Relaxed point defects in HfO2 (P21/c)

Each is one defect in a periodic cell, named by the atoms that it adds and removes. Nearby atoms may have rearranged, and its site needn't be the most stable one. Unless it was free, the lattice is the bulk crystal's, which may come from another functional.

One interstitial C atom (CHf48O96, charge +3, atomic moments summing to 0.8 μB), loosely relaxed in r2SCAN:
145
Lattice="-4.2497 10.3618 -5.2184 -4.2497 -10.3618 -5.2184 -6.8444 0 10.4574" pbc="T T T"
Hf -7.929 0.169 -8.816
O -8.731 -1.35 -7.693
O -6.904 0.795 -7.086
O -6.89 -4.32 -7.027
Hf -10.338 -0.23 -6.677
Hf -8.047 -2.813 -6.287
Hf -8.038 2.374 -6.283
O -6.304 -1.711 -6.128
O -6.307 3.434 -6.039
O -4.501 -3.932 -5.353
O -4.498 -9.081 -5.289
O -9.61 1.24 -5.301
O -4.476 1.25 -5.316
O -4.476 6.417 -5.332
O -9.145 -1.267 -5.097
O -7.292 -3.453 -4.426
O -7.27 1.699 -4.434
O -7.319 6.873 -4.423
Hf -5.568 -2.382 -4.156
Hf -5.635 -7.534 -4.13
Hf -10.704 -2.383 -4.107
Hf -5.57 2.815 -4.121
Hf -5.629 7.935 -4.144
Hf -8.481 -4.966 -3.697
Hf -3.352 -4.963 -3.682
Hf -8.445 0.204 -3.709
Hf -3.333 0.207 -3.673
Hf -8.483 5.362 -3.69
Hf -3.369 5.403 -3.702
O -6.759 -6.039 -3.412
O -6.727 -0.87 -3.447
O -6.755 4.297 -3.41
O -11.873 -0.793 -3.333
O -5.042 -9.001 -2.673
O -10.039 -3.864 -2.707
O -4.924 -3.85 -2.736
O -10.051 1.285 -2.686
O -4.899 1.333 -2.72
O -4.938 6.511 -2.719
O -4.433 -6.528 -2.504
O -9.497 -1.381 -2.513
O -4.425 -1.34 -2.506
O -9.559 3.809 -2.487
O -4.431 3.854 -2.499
O -7.716 -4.347 -1.804
O -2.607 -4.326 -1.814
O -7.721 0.849 -1.81
O -2.57 0.881 -1.8
O -7.734 6.037 -1.794
Hf -6.005 -5.428 -1.514
Hf -10.944 -0.309 -1.497
Hf -5.993 -0.226 -1.531
Hf -6.009 4.96 -1.517
Hf -8.84 -2.849 -1.09
Hf -3.808 -2.822 -1.098
Hf -8.868 2.358 -1.079
Hf -3.791 2.372 -1.089
Hf -8.921 7.518 -1.09
O -12.861 0.596 -0.999
O -12.149 -1.914 -0.928
O -7.188 -6.939 -0.782
O -7.153 -1.747 -0.82
O -2.084 -1.739 -0.82
O -12.289 3.376 -0.807
O -7.171 3.445 -0.801
O -2.061 3.465 -0.813
O -7.234 8.639 -0.751
O -5.364 -3.953 -0.117
O -10.453 -3.943 -0.091
O -10.437 1.241 -0.076
O -5.353 1.244 -0.119
O -10.479 6.427 -0.108
O -5.379 6.443 -0.096
O -4.867 -6.472 0.116
O -9.982 -6.45 0.136
O -9.909 -1.277 0.099
O -4.863 -1.269 0.115
O -9.964 3.939 0.124
O -4.863 3.924 0.114
C -13.006 0.497 0.329
O -8.144 -3.482 0.808
O -8.153 1.72 0.827
O -3.065 1.722 0.817
O -8.199 -8.659 0.911
O -13.304 -3.335 0.891
O -13.227 1.722 0.919
O -8.182 6.931 0.85
Hf -11.487 -2.47 0.994
Hf -6.452 -7.594 1.107
Hf -6.427 -2.392 1.084
Hf -6.426 2.796 1.092
Hf -11.42 2.885 1.139
O -12.548 -0.446 1.188
Hf -9.305 -4.977 1.538
Hf -9.326 0.221 1.541
Hf -4.234 0.202 1.528
Hf -9.309 5.413 1.552
O -7.614 -6.069 1.823
O -7.639 -0.897 1.804
O -2.495 -0.866 1.819
O -12.714 4.292 1.799
O -7.601 4.316 1.809
O -10.885 -3.853 2.487
O -5.801 -3.883 2.499
O -5.804 1.317 2.499
O -10.909 1.374 2.535
O -10.903 6.521 2.511
O -10.45 -6.497 2.736
O -5.316 -1.366 2.72
O -10.604 -1.325 2.682
O -5.295 3.826 2.735
O -10.387 3.862 2.744
O -10.377 9.034 2.744
O -8.605 -4.339 3.443
O -8.621 0.839 3.431
O -3.53 0.836 3.464
O -8.622 5.979 3.476
Hf -12.032 -5.36 3.688
Hf -6.875 -5.408 3.693
Hf -6.893 -0.236 3.675
Hf -6.865 4.944 3.694
Hf -11.984 4.962 3.718
Hf -11.96 -0.132 3.775
Hf -9.794 -2.81 4.129
Hf -9.742 7.55 4.136
Hf -9.86 -7.825 4.16
Hf -9.741 2.383 4.171
Hf -4.668 2.372 4.159
O -8.081 -1.735 4.41
O -8.013 3.418 4.424
O -6.239 1.225 5.113
O -10.835 -6.447 5.343
O -5.768 -1.281 5.314
O -10.849 -1.245 5.339
O -10.847 3.912 5.35
O -10.909 9.079 5.363
O -9.052 -3.456 6.031
O -9 1.715 6.056
Hf -7.336 -2.412 6.304
Hf -7.295 2.804 6.312
Hf -5.137 0.115 6.651
O -8.438 -0.862 7.049
O -8.472 4.343 6.998
O -6.445 1.332 7.783
Hf -7.736 -0.246 8.949
